Relaxed structures: P-3m1 ThCu2P2(0001) on P63mc CdS(10-10)

2 cells of ThCu2P2(0001) on 1 of CdS(10-10), with [11-20] along [1-210]; the film is strained by +3.8% and −2.4% in the plane and −0.1% along its normal. The learned potential PET-MAD placed the film on the substrate, for up to three pairs of terminations. DFT then relaxed up to 6 Å on each side of the interface, with the rest of the substrate held and the rest of the film rigid, and the same atoms of each slab alone.

The interface (12 Cd, 16 Cu, 16 P, 12 S and 8 Th atoms), relaxed in r2SCAN+rVV10:
64
Lattice="4.1492 0 0 0 6.7608 0 0 0 60.48" pbc="T T F"
S 2.075 4.019 7.767
Cd 2.078 6.305 8.519
Cd 0 3.365 9.007
S 0.002 0.775 9.156
S 0 4.176 11.472
Cd 0 6.713 11.575
S 2.075 0.842 12.699
Cd 2.075 3.383 12.699
Cd 2.075 0.003 15.095
S 2.075 4.223 15.095
S 0 0.842 16.292
Cd 0 3.383 16.292
Cd 0 0.003 18.688
S 0 4.223 18.688
S 2.075 0.842 19.886
Cd 2.075 3.383 19.886
Cd 2.075 0.003 22.281
S 2.075 4.223 22.281
S 0 0.867 23.412
Cd 0 3.396 23.483
Cd 4.144 0.062 25.807
S 4.144 4.278 25.892
S 2.07 0.923 26.893
Cd 2.07 3.445 27.089
Cu 2.067 0.341 29.112
Cu 4.144 3.688 29.235
P 2.068 4.814 29.512
P 4.143 1.438 29.706
Th 2.071 2.523 31.39
Th 4.145 5.934 31.353
P 2.079 0.242 33.103
P 0.003 3.644 33.108
Cu 0.018 1.359 33.72
Cu 2.086 4.739 33.703
Cu 1.879 0.101 35.461
Cu 3.953 3.482 35.461
P 3.956 1.212 36.078
P 1.882 4.592 36.078
Th 1.883 2.316 37.816
Th 3.958 5.697 37.816
P 1.882 0.036 39.552
P 3.957 3.417 39.552
Cu 3.957 1.144 40.168
Cu 1.882 4.525 40.168
Cu 1.879 0.101 41.928
Cu 3.953 3.482 41.928
P 3.956 1.212 42.544
P 1.882 4.592 42.544
Th 1.883 2.316 44.283
Th 3.958 5.697 44.283
P 1.882 0.036 46.019
P 3.957 3.417 46.019
Cu 3.957 1.144 46.634
Cu 1.882 4.525 46.634
Cu 1.879 0.101 48.394
Cu 3.953 3.482 48.394
P 3.955 1.196 49.033
P 1.881 4.577 49.033
Th 1.881 2.281 50.756
Th 3.956 5.661 50.756
P 1.879 0.022 52.534
P 3.954 3.403 52.534
Cu 3.952 1.118 52.751
Cu 1.878 4.499 52.751

The strained slab of P-3m1 ThCu2P2(0001) alone (16 Cu, 16 P and 8 Th atoms), relaxed in r2SCAN+rVV10:
40
Lattice="4.1492 0 0 0 6.7608 0 0 0 38.4" pbc="T T F"
Cu 2.042 0.322 7.465
Cu 4.117 3.703 7.465
P 4.114 1.422 7.736
P 2.039 4.803 7.736
Th 2.042 2.528 9.514
Th 4.117 5.909 9.514
P 2.053 0.243 11.252
P 4.127 3.624 11.252
Cu 4.145 1.351 11.854
Cu 2.071 4.731 11.854
Cu 1.705 0.031 13.59
Cu 3.78 3.411 13.59
P 3.782 1.141 14.207
P 1.708 4.522 14.207
Th 1.71 2.246 15.945
Th 3.784 5.626 15.945
P 3.783 3.346 17.681
P 1.708 6.727 17.681
Cu 3.783 1.074 18.296
Cu 1.708 4.454 18.296
Cu 1.705 0.031 20.056
Cu 3.78 3.411 20.056
P 3.782 1.141 20.673
P 1.708 4.522 20.673
Th 1.71 2.246 22.412
Th 3.784 5.626 22.412
P 3.783 3.346 24.148
P 1.708 6.727 24.148
Cu 3.783 1.074 24.763
Cu 1.708 4.454 24.763
Cu 1.705 0.031 26.523
Cu 3.78 3.411 26.523
P 3.781 1.126 27.162
P 1.707 4.506 27.162
Th 1.707 2.211 28.885
Th 3.782 5.591 28.885
P 3.78 3.332 30.662
P 1.706 6.713 30.662
Cu 3.778 1.048 30.879
Cu 1.704 4.428 30.879
